Relaxed surfaces of SrPd2Sb2 (I4/mmm)

Miller indices refer to the conventional cell with roughly a = 4.7 Å, c = 10.8 Å. A slab's termination, or an adsorbate's site, needn't be the most stable one. Unless it was free, the lattice is the bulk crystal's, which may come from another functional.

A (112) slab with H added as an adsorbate (1 H, 6 Pd, 6 Sb and 3 Sr atoms), relaxed in RPBE with the first 9 atoms held:
16
Lattice="6.5 0 0 0 6.7184 0 0 0 22.6776" pbc="T T F"
Sb 3.522 0 6.242
Sr 4.719 3.359 7.371
Pd 1.64 1.418 7.557
Pd 1.64 5.3 7.557
Sb 5.883 0 7.973
Sb 1.764 3.359 9.326
Sr 3.028 0 10.089
Pd 6.278 1.68 10.089
Pd 6.278 5.039 10.089
Sb 4.325 3.36 10.824
Sb 0.069 6.717 12.279
Pd 4.576 1.771 12.947
Sr 1.311 3.356 12.924
Pd 4.58 4.942 12.952
H 5.217 3.354 13.573
Sb 2.649 6.714 13.695

A (112) slab with H added as an adsorbate (1 H, 6 Pd, 6 Sb and 3 Sr atoms), relaxed in RPBE with the first 9 atoms held:
16
Lattice="6.5 0 0 0 6.7184 0 0 0 22.6776" pbc="T T F"
Sb 3.522 0 6.242
Sr 4.719 3.359 7.371
Pd 1.64 1.418 7.557
Pd 1.64 5.3 7.557
Sb 5.883 0 7.973
Sb 1.764 3.359 9.326
Sr 3.028 0 10.089
Pd 6.278 1.68 10.089
Pd 6.278 5.039 10.089
Sb 4.323 3.373 10.885
Sb 0.161 6.684 12.243
Pd 4.422 1.414 12.625
Sr 1.236 3.342 12.744
Pd 4.284 5.247 12.799
H 3.029 4.862 13.819
Sb 2.527 0.176 14.063

A (112) slab with CO added as an adsorbate (1 C, 1 O, 6 Pd, 6 Sb and 3 Sr atoms), relaxed in RPBE with the first 9 atoms held:
17
Lattice="6.5 0 0 0 6.7184 0 0 0 22.6776" pbc="T T F"
Sb 3.522 0 6.242
Sr 4.719 3.359 7.371
Pd 1.64 1.418 7.557
Pd 1.64 5.3 7.557
Sb 5.883 0 7.973
Sb 1.764 3.359 9.326
Sr 3.028 0 10.089
Pd 6.278 1.68 10.089
Pd 6.278 5.039 10.089
Sb 4.312 3.294 10.916
Sb 0.221 0.031 12.183
Pd 4.447 5.411 12.475
Sr 1.357 3.352 12.863
Pd 4.657 1.592 13.169
Sb 2.563 6.655 13.884
C 5.175 2.502 14.79
O 5.308 2.889 15.879

A (112) slab (6 Pd, 6 Sb and 3 Sr atoms), relaxed in RPBE with the first 9 atoms held:
15
Lattice="6.5 0 0 0 6.7184 0 0 0 22.6776" pbc="T T F"
Sb 3.522 0 6.242
Sr 4.719 3.359 7.371
Pd 1.64 1.418 7.557
Pd 1.64 5.3 7.557
Sb 5.883 0 7.973
Sb 1.764 3.359 9.326
Sr 3.028 0 10.089
Pd 6.278 1.68 10.089
Pd 6.278 5.039 10.089
Sb 4.319 3.361 10.874
Sb 0.191 0 12.207
Pd 4.439 1.42 12.625
Pd 4.44 5.302 12.625
Sr 1.367 3.36 12.811
Sb 2.555 0.003 13.918
